Relaxed structures from a DFT study of these cases:
- WCl5 adsorbed on a full inhibitor layer of acetic acid (bound by AcOH + OH* → C2H3O2* + H2O; 3.4 per nm²) on amorphous SiO2 with 4.1 OH per nm²
- the reaction [C2H3O2]* + WCl5 → Cl* + [C2H3O2]WCl4 at a full inhibitor layer of acetic acid (bound by AcOH + OH* → C2H3O2* + H2O; 3.4 per nm²) on amorphous SiO2 with 4.1 OH per nm²
- the reaction O-H* + WCl5 → O-WCl4* + HCl at a full inhibitor layer of acetic acid (bound by AcOH + OH* → C2H3O2* + H2O; 3.4 per nm²) on amorphous SiO2 with 4.1 OH per nm²
- WCl5 adsorbed on a full inhibitor layer of acetic acid (bound by AcOH + OH* → C2H3O2* + H2O; 3.4 per nm²), less one molecule per cell, on amorphous SiO2 with 4.1 OH per nm²
- the reaction O-H* + WCl5 → O-WCl4* + HCl at a full inhibitor layer of acetic acid (bound by AcOH + OH* → C2H3O2* + H2O; 3.4 per nm²), less one molecule per cell, on amorphous SiO2 with 4.1 OH per nm²
- the reaction [C2H3O2]* + WCl5 → Cl* + [C2H3O2]WCl4 at a full inhibitor layer of acetic acid (bound by AcOH + OH* → C2H3O2* + H2O; 3.4 per nm²), less one molecule per cell, on amorphous SiO2 with 4.1 OH per nm²

They can include metastable forms and reference structures, such as a clean host or a free molecule. Learned potentials proposed many of the starting structures, and made any amorphous part.

A slab (C8H20O64Si29), relaxed in r2SCAN+rVV10 with the first 34 atoms held:
121
Lattice="12.0481 0 0 -0.1842 12.0409 0 0 0 27.5" pbc="T T F"
H 6.495 8.504 6
H 1.397 2.37 6.221
H 5.891 4.253 6.189
H 11.44 11.547 6.235
O 0.269 11.591 6.618
O 0.771 2.226 6.933
O 8.161 3.645 7.092
H 10.633 4.226 7.212
Si 6.606 3.958 7.436
Si 6.571 8.685 7.449
Si 0.771 0.764 7.654
O 7.192 10.182 7.743
H 2.94 4.14 7.884
Si 9.444 3.98 8.027
O 5.941 2.668 8.148
O 7.549 7.546 8.092
O 5.076 8.57 8.086
O 2.237 0.405 8.21
O 6.488 5.182 8.481
O 9.145 0.083 8.704
O 11.695 0.874 8.784
O 9.067 5.368 8.81
O 3.884 10.753 8.875
O 9.703 2.679 8.951
Si 7.654 6.183 8.968
Si 7.948 10.878 9
Si 3.326 0.06 9.347
Si 10.2 1.178 9.301
Si 4.285 9.267 9.312
O 8.806 9.659 9.647
O 2.968 8.441 9.835
O 6.863 11.426 10.101
O 5.329 9.28 10.562
O 2.308 11.819 10.685
Si 3 4.297 9.327
O 3.005 5.892 9.468
O 4.471 1.164 9.663
Si 5.35 2.522 9.655
O 4.368 3.747 9.988
O 1.79 3.576 10.128
O 7.315 6.459 10.522
Si 2.845 7.023 10.58
O 6.538 2.66 10.759
O 10.339 1.102 10.906
Si 9.201 9.485 11.218
O 1.411 6.778 11.297
O 10.685 10.013 11.494
O 11.743 3.28 11.571
O 4.134 7.039 11.584
Si 1.314 3.312 11.659
O 9.007 7.974 11.744
Si 7.106 11.491 11.712
O 9.047 3.183 11.755
Si 10.459 2.37 11.923
Si 4.971 8.405 11.92
Si 7.6 2.474 11.959
Si 7.67 7.085 11.962
Si 2.005 0.29 12.133
O 7.898 0.893 12.053
O 8.194 10.384 12.094
O 1.97 1.92 12.209
O 0.323 11.815 12.354
O 6.408 7.961 12.522
O 1.764 4.568 12.606
Si 1.228 6.102 12.775
Si 11.417 10.609 12.806
O 5.88 11.27 12.751
O 3.999 9.255 12.889
O 7.972 5.936 13.048
O 2.75 11.616 13.255
O 10.729 1.821 13.409
O 7.048 2.872 13.44
O 11.762 6.064 13.382
O 0.222 9.357 13.363
O 1.967 7.232 13.694
O 10.375 11.257 13.883
Si 3.355 10.284 13.966
H 5.603 4.812 14.072
H 5.182 6.501 14.283
Si 1.151 8.48 14.359
Si 5.889 11.387 14.391
Si 10.243 0.708 14.47
Si 8.557 5.694 14.531
O 9.21 4.218 14.564
O 8.674 1.039 14.737
Si 7.332 1.931 14.742
O 6.104 0.893 14.806
C 5.218 5.536 14.793
Si 11.307 6.487 14.893
O 9.723 6.783 14.881
O 2.268 9.512 14.895
O 7.167 10.5 14.942
O 4.532 10.749 14.956
H 4.219 5.258 15.119
H 9.513 3.876 15.425
O 0.104 7.786 15.4
O 1.631 5 15.476
O 7.441 5.918 15.697
H 8.899 8.933 15.737
O 11.018 0.823 15.885
O 11.517 5.253 15.989
C 6.125 5.645 15.974
O 7.212 2.815 16.127
C 0.683 4.668 16.146
C 7.634 10.609 16.22
H 10.606 1.449 16.495
C 8.787 9.702 16.495
H 9.697 10.309 16.519
H 0.594 2.632 16.648
O 9.281 2.911 16.987
O 7.158 11.387 17.007
O 5.787 5.553 17.12
C 8.074 2.901 17.157
C 0.697 3.587 17.172
H 8.662 9.261 17.483
H 1.662 3.584 17.675
H 11.925 3.687 17.879
H 6.758 3.914 18.437
C 7.394 3.025 18.468
H 6.741 2.162 18.611
H 8.124 3.097 19.268

A slab (C8Cl5H20O64Si29W, net moment 1 μB), relaxed in r2SCAN+rVV10 with the first 34 atoms held:
127
Lattice="12.0481 0 0 -0.1842 12.0409 0 0 0 27.5" pbc="T T F"
H 6.495 8.504 6
H 1.397 2.37 6.221
H 5.891 4.253 6.189
H 11.44 11.547 6.235
O 0.269 11.591 6.618
O 0.771 2.226 6.933
O 8.161 3.645 7.092
H 10.633 4.226 7.212
Si 6.606 3.958 7.436
Si 6.571 8.685 7.449
Si 0.771 0.764 7.654
O 7.192 10.182 7.743
H 2.94 4.14 7.884
Si 9.444 3.98 8.027
O 5.941 2.668 8.148
O 7.549 7.546 8.092
O 5.076 8.57 8.086
O 2.237 0.405 8.21
O 6.488 5.182 8.481
O 9.145 0.083 8.704
O 11.695 0.874 8.784
O 9.067 5.368 8.81
O 3.884 10.753 8.875
O 9.703 2.679 8.951
Si 7.654 6.183 8.968
Si 7.948 10.878 9
Si 3.326 0.06 9.347
Si 10.2 1.178 9.301
Si 4.285 9.267 9.312
O 8.806 9.659 9.647
O 2.968 8.441 9.835
O 6.863 11.426 10.101
O 5.329 9.28 10.562
O 2.308 11.819 10.685
Si 2.981 4.286 9.331
O 2.949 5.879 9.492
O 4.47 1.166 9.664
Si 5.346 2.527 9.655
O 4.359 3.751 9.985
O 1.779 3.54 10.128
O 7.315 6.463 10.519
Si 2.836 7.03 10.588
O 6.533 2.671 10.761
O 10.335 1.098 10.905
Si 9.214 9.49 11.213
O 1.402 6.84 11.327
O 10.702 10.012 11.482
O 11.742 3.271 11.598
O 4.137 7.029 11.575
Si 1.312 3.303 11.67
O 9.015 7.98 11.737
Si 7.108 11.482 11.71
O 9.046 3.174 11.763
Si 10.456 2.356 11.936
Si 4.976 8.394 11.92
Si 7.592 2.478 11.963
Si 7.68 7.087 11.956
Si 2.014 0.286 12.139
O 7.869 0.893 12.066
O 8.217 10.398 12.092
O 1.98 1.918 12.226
O 0.339 11.797 12.375
O 6.414 7.949 12.521
O 1.793 4.59 12.568
O 5.886 11.217 12.743
Si 1.223 6.105 12.77
Si 11.429 10.586 12.807
O 3.985 9.236 12.88
O 8.028 5.925 13.014
O 0.229 9.313 13.338
O 2.776 11.618 13.251
O 10.706 1.78 13.41
O 7.046 2.875 13.447
O 11.774 6.049 13.411
O 1.97 7.169 13.764
O 10.38 11.221 13.888
Si 3.355 10.272 13.956
Si 1.152 8.462 14.367
Si 5.889 11.347 14.379
Si 10.237 0.673 14.478
H 4.559 4.123 14.543
Si 8.594 5.708 14.505
O 9.222 4.227 14.607
Si 7.316 1.901 14.726
O 6.085 0.865 14.758
O 8.667 1.026 14.752
H 2.913 3.495 14.832
Si 11.324 6.478 14.925
O 9.744 6.802 14.871
O 2.253 9.519 14.88
O 0.572 3.656 15.025
O 7.161 10.478 14.96
O 4.532 10.723 14.953
C 3.882 3.688 15.286
O 0.102 7.797 15.417
H 9.378 3.846 15.495
H 4.345 2.766 15.643
Cl 7.091 6.016 15.834
H 9.464 9.662 15.815
O 11.009 0.757 15.894
C 0.154 4.133 16.047
O 7.125 2.748 16.129
O 11.573 5.341 16.086
C 7.604 10.59 16.249
C 3.752 4.641 16.398
H 10.667 1.422 16.502
H 8.246 8.589 16.469
O 2.713 5.351 16.617
C 8.666 9.594 16.555
Cl 4.409 7.901 16.762
O 9.162 2.987 17.015
O 7.159 11.417 17.005
C 7.956 2.87 17.167
O 4.692 4.864 17.241
H 0.725 2.547 17.337
C 0.243 3.52 17.402
H 9.052 9.757 17.556
H 11.295 3.431 17.834
H 0.816 4.177 18.056
W 3.62 6.329 18.254
C 7.261 2.861 18.478
H 6.431 3.568 18.451
H 6.831 1.866 18.622
Cl 1.719 7.458 18.588
H 7.952 3.093 19.281
Cl 5.35 6.75 19.633
Cl 2.924 4.603 19.656

A slab (C6ClH17O62Si29), relaxed in r2SCAN+rVV10 with the first 34 atoms held:
115
Lattice="12.0481 0 0 -0.1842 12.0409 0 0 0 27.5" pbc="T T F"
H 6.495 8.504 6
H 1.397 2.37 6.221
H 5.891 4.253 6.189
H 11.44 11.547 6.235
O 0.269 11.591 6.618
O 0.771 2.226 6.933
O 8.161 3.645 7.092
H 10.633 4.226 7.212
Si 6.606 3.958 7.436
Si 6.571 8.685 7.449
Si 0.771 0.764 7.654
O 7.192 10.182 7.743
H 2.94 4.14 7.884
Si 9.444 3.98 8.027
O 5.941 2.668 8.148
O 7.549 7.546 8.092
O 5.076 8.57 8.086
O 2.237 0.405 8.21
O 6.488 5.182 8.481
O 9.145 0.083 8.704
O 11.695 0.874 8.784
O 9.067 5.368 8.81
O 3.884 10.753 8.875
O 9.703 2.679 8.951
Si 7.654 6.183 8.968
Si 7.948 10.878 9
Si 3.326 0.06 9.347
Si 10.2 1.178 9.301
Si 4.285 9.267 9.312
O 8.806 9.659 9.647
O 2.968 8.441 9.835
O 6.863 11.426 10.101
O 5.329 9.28 10.562
O 2.308 11.819 10.685
Si 2.998 4.299 9.326
O 2.999 5.893 9.468
O 4.471 1.164 9.663
Si 5.349 2.524 9.655
O 4.366 3.749 9.985
O 1.788 3.578 10.129
O 7.317 6.462 10.521
Si 2.845 7.024 10.581
O 6.537 2.667 10.758
O 10.335 1.101 10.907
Si 9.207 9.491 11.216
O 1.41 6.781 11.299
O 10.693 10.018 11.49
O 11.739 3.279 11.565
O 4.134 7.037 11.581
Si 1.311 3.314 11.658
O 9.012 7.982 11.74
Si 7.108 11.493 11.711
O 9.044 3.185 11.76
Si 10.456 2.371 11.921
Si 4.974 8.399 11.922
Si 7.592 2.483 11.964
Si 7.674 7.091 11.957
Si 2.011 0.293 12.134
O 7.885 0.899 12.057
O 8.207 10.397 12.093
O 1.969 1.923 12.207
O 0.329 11.815 12.36
O 6.413 7.959 12.521
O 1.752 4.569 12.61
Si 1.227 6.104 12.776
Si 11.418 10.613 12.805
O 5.887 11.252 12.752
O 3.995 9.256 12.882
O 8.013 5.938 13.03
O 2.759 11.62 13.255
O 10.729 1.83 13.41
O 7.046 2.881 13.446
O 11.762 6.065 13.395
O 0.208 9.356 13.375
O 1.961 7.236 13.696
O 10.373 11.266 13.88
Si 3.358 10.283 13.96
Si 1.151 8.484 14.362
Si 5.891 11.379 14.388
Si 10.238 0.716 14.468
Si 8.558 5.727 14.526
O 9.164 4.238 14.626
O 8.67 1.048 14.733
Si 7.321 1.931 14.736
O 6.097 0.888 14.791
Si 11.313 6.494 14.905
O 9.729 6.802 14.892
O 2.266 9.521 14.892
O 7.165 10.504 14.963
O 4.535 10.742 14.956
O 0.112 7.79 15.414
H 9.472 3.913 15.492
O 1.618 4.999 15.515
H 9.519 9.744 15.733
Cl 7.041 6.065 15.847
O 11.01 0.831 15.885
O 11.498 5.258 16.003
O 7.19 2.768 16.152
C 0.66 4.661 16.164
C 7.652 10.625 16.231
H 8.347 8.634 16.406
H 10.585 1.444 16.5
C 8.744 9.647 16.495
H 0.559 2.614 16.62
O 9.249 2.908 17.031
O 7.224 11.439 17.01
C 8.039 2.851 17.178
C 0.649 3.557 17.167
H 9.158 9.807 17.486
H 1.601 3.541 17.692
H 11.861 3.641 17.856
C 7.347 2.882 18.494
H 6.547 3.622 18.466
H 6.881 1.906 18.65
H 8.051 3.096 19.292
